Relaxed structures: F-43m ZnTe(110) on Fm-3m RbBr(110)

4 cells of ZnTe(110) on 3 of RbBr(110), with [1-10] along [1-1-2]; the film is strained by −2.4% and −2.4% in the plane and +1.9% along its normal. The learned potential PET-MAD placed the film on the substrate, for up to three pairs of terminations. DFT then relaxed up to 6 Å on each side of the interface, with the rest of the substrate held and the rest of the film rigid, and the same atoms of each slab alone.

The interface (24 Br, 24 Rb, 36 Te and 36 Zn atoms), relaxed in r2SCAN+rVV10:
120
Lattice="4.8483 6.8565 0 -9.6966 6.8565 0 0 0 51.2" pbc="T T F"
Rb -2.432 3.425 6.697
Rb 2.417 3.425 6.697
Br -7.259 6.854 6.682
Br -2.41 6.854 6.682
Br 2.438 6.854 6.682
Rb -2.432 10.281 6.697
Br -4.853 3.432 9.004
Br -0.005 3.432 9.004
Rb -9.69 6.859 9.011
Rb -4.842 6.859 9.011
Rb 0.007 6.859 9.011
Br -4.853 10.288 9.004
Rb -2.424 3.428 11.474
Rb 2.424 3.428 11.474
Br -7.272 6.856 11.474
Br -2.424 6.856 11.474
Br 2.424 6.856 11.474
Rb -2.424 10.285 11.474
Rb 0 0 13.898
Br -4.848 3.428 13.898
Br 0 3.428 13.898
Rb -4.848 6.856 13.898
Rb 0 6.856 13.898
Br -4.848 10.285 13.898
Rb -2.424 3.428 16.322
Rb 2.424 3.428 16.322
Br -7.272 6.856 16.322
Br -2.424 6.856 16.322
Br 2.424 6.856 16.322
Rb -2.424 10.285 16.322
Rb 0 0 18.747
Br -4.848 3.428 18.747
Br 0 3.428 18.747
Rb -4.848 6.856 18.747
Rb 0 6.856 18.747
Br -4.848 10.285 18.747
Br -7.436 6.864 21.124
Rb -2.326 10.31 21.081
Rb -2.428 3.446 21.155
Br -2.375 6.833 21.248
Rb -7.286 10.249 21.221
Br 2.359 6.865 21.348
Br -4.692 10.187 23.201
Br -4.766 3.717 23.456
Rb -5.166 6.969 23.493
Rb -0.075 7.371 23.698
Rb -4.977 13.288 23.827
Br 1.485 2.28 24.638
Te -2.237 1.778 26.491
Te -7.121 5.235 26.553
Te 0.06 5.261 26.644
Te -4.677 8.659 26.648
Zn 0.237 2.658 26.706
Zn 2.314 6.235 27.321
Zn -2.449 9.671 27.333
Zn -4.921 6.237 27.399
Zn -3.236 2.476 28.817
Zn -8.179 6.019 28.835
Zn -0.917 5.968 28.937
Te -8.276 8.614 28.897
Zn -5.789 9.35 28.918
Te -3.36 5.082 29.045
Te -0.895 8.577 29.035
Te -5.79 11.974 28.992
Te -2.165 1.712 31.122
Zn 0.305 2.531 31.138
Te 0.258 5.138 31.147
Te -7.057 5.173 31.106
Te -4.594 8.566 31.139
Zn -4.582 5.96 31.193
Zn 2.723 5.971 31.172
Zn -2.134 9.43 31.186
Zn -3.336 2.538 33.343
Te -3.373 5.135 33.343
Zn -8.184 5.966 33.343
Zn -0.912 5.966 33.343
Te -8.222 8.563 33.343
Te -0.949 8.563 33.343
Zn -5.76 9.394 33.343
Te -5.797 11.992 33.343
Te -2.161 1.707 35.536
Zn 0.3 2.538 35.536
Te -7.01 5.135 35.536
Te 0.263 5.135 35.536
Zn -4.548 5.966 35.536
Zn 2.725 5.966 35.536
Te -4.585 8.563 35.536
Zn -2.124 9.394 35.536
Zn -3.336 2.538 37.729
Te -3.373 5.135 37.729
Zn -8.184 5.966 37.729
Zn -0.912 5.966 37.729
Te -8.222 8.563 37.729
Te -0.949 8.563 37.729
Zn -5.76 9.394 37.729
Te -5.797 11.992 37.729
Te -2.183 1.723 39.948
Zn 0.285 2.549 39.885
Te -7.032 5.151 39.948
Te 0.241 5.151 39.948
Zn -4.563 5.978 39.885
Zn 2.709 5.978 39.885
Te -4.607 8.579 39.948
Zn -2.139 9.406 39.885
Te -3.37 5.138 42.064
Te -8.219 8.566 42.064
Te -0.946 8.566 42.064
Te -5.794 11.995 42.064
Zn -3.315 2.527 42.21
Zn -8.163 5.956 42.21
Zn -0.891 5.956 42.21
Zn -5.739 9.384 42.21
Zn -0.096 2.826 43.76
Zn -4.944 6.255 43.76
Zn 2.328 6.255 43.76
Zn -2.52 9.683 43.76
Te -2.313 1.824 44.529
Te -7.162 5.252 44.529
Te 0.111 5.252 44.529
Te -4.737 8.68 44.529

The strained slab of F-43m ZnTe(110) alone (36 Te and 36 Zn atoms), relaxed in r2SCAN+rVV10:
72
Lattice="4.8483 6.8565 0 -9.6966 6.8565 0 0 0 32" pbc="T T F"
Te -2.313 1.811 7.01
Te -7.162 5.241 7.008
Te 0.109 5.242 7.009
Te -4.737 8.67 7.009
Zn -0.096 2.815 7.777
Zn -4.944 6.243 7.776
Zn 2.326 6.242 7.779
Zn -2.52 9.671 7.776
Zn -3.318 2.516 9.328
Zn -8.165 5.944 9.327
Zn -0.893 5.946 9.327
Zn -5.741 9.373 9.326
Te -3.371 5.127 9.472
Te -8.221 8.554 9.473
Te -0.949 8.556 9.473
Te -5.795 11.983 9.473
Te -2.186 1.712 11.592
Zn 0.282 2.538 11.649
Te -7.034 5.142 11.593
Te 0.238 5.14 11.591
Zn -4.566 5.967 11.648
Zn 2.707 5.966 11.648
Te -4.61 8.57 11.592
Zn -2.142 9.396 11.649
Zn -3.341 2.529 13.806
Te -3.379 5.127 13.806
Zn -8.189 5.957 13.806
Zn -0.917 5.957 13.806
Te -8.227 8.555 13.806
Te -0.955 8.555 13.806
Zn -5.765 9.386 13.806
Te -5.803 11.983 13.806
Te -2.167 1.698 15.999
Zn 0.295 2.529 15.999
Te -7.015 5.127 15.999
Te 0.257 5.127 15.999
Zn -4.553 5.957 15.999
Zn 2.719 5.957 15.999
Te -4.591 8.555 15.999
Zn -2.129 9.386 15.999
Zn -3.341 2.529 18.192
Te -3.379 5.127 18.192
Zn -8.189 5.957 18.192
Zn -0.917 5.957 18.192
Te -8.227 8.555 18.192
Te -0.955 8.555 18.192
Zn -5.765 9.386 18.192
Te -5.803 11.983 18.192
Zn 0.28 2.541 20.348
Zn -4.569 5.969 20.348
Zn 2.704 5.969 20.348
Zn -2.144 9.397 20.348
Te -2.189 1.714 20.41
Te -7.037 5.143 20.41
Te 0.235 5.143 20.41
Te -4.613 8.571 20.41
Te -3.376 5.129 22.527
Te -8.224 8.558 22.527
Te -0.951 8.558 22.527
Te -5.8 11.986 22.527
Zn -3.32 2.519 22.673
Zn -8.168 5.947 22.673
Zn -0.896 5.947 22.673
Zn -5.744 9.375 22.673
Zn -0.101 2.817 24.222
Zn -4.95 6.246 24.222
Zn 2.323 6.246 24.222
Zn -2.525 9.674 24.222
Te -2.319 1.815 24.992
Te -7.167 5.243 24.992
Te 0.106 5.243 24.992
Te -4.743 8.671 24.992
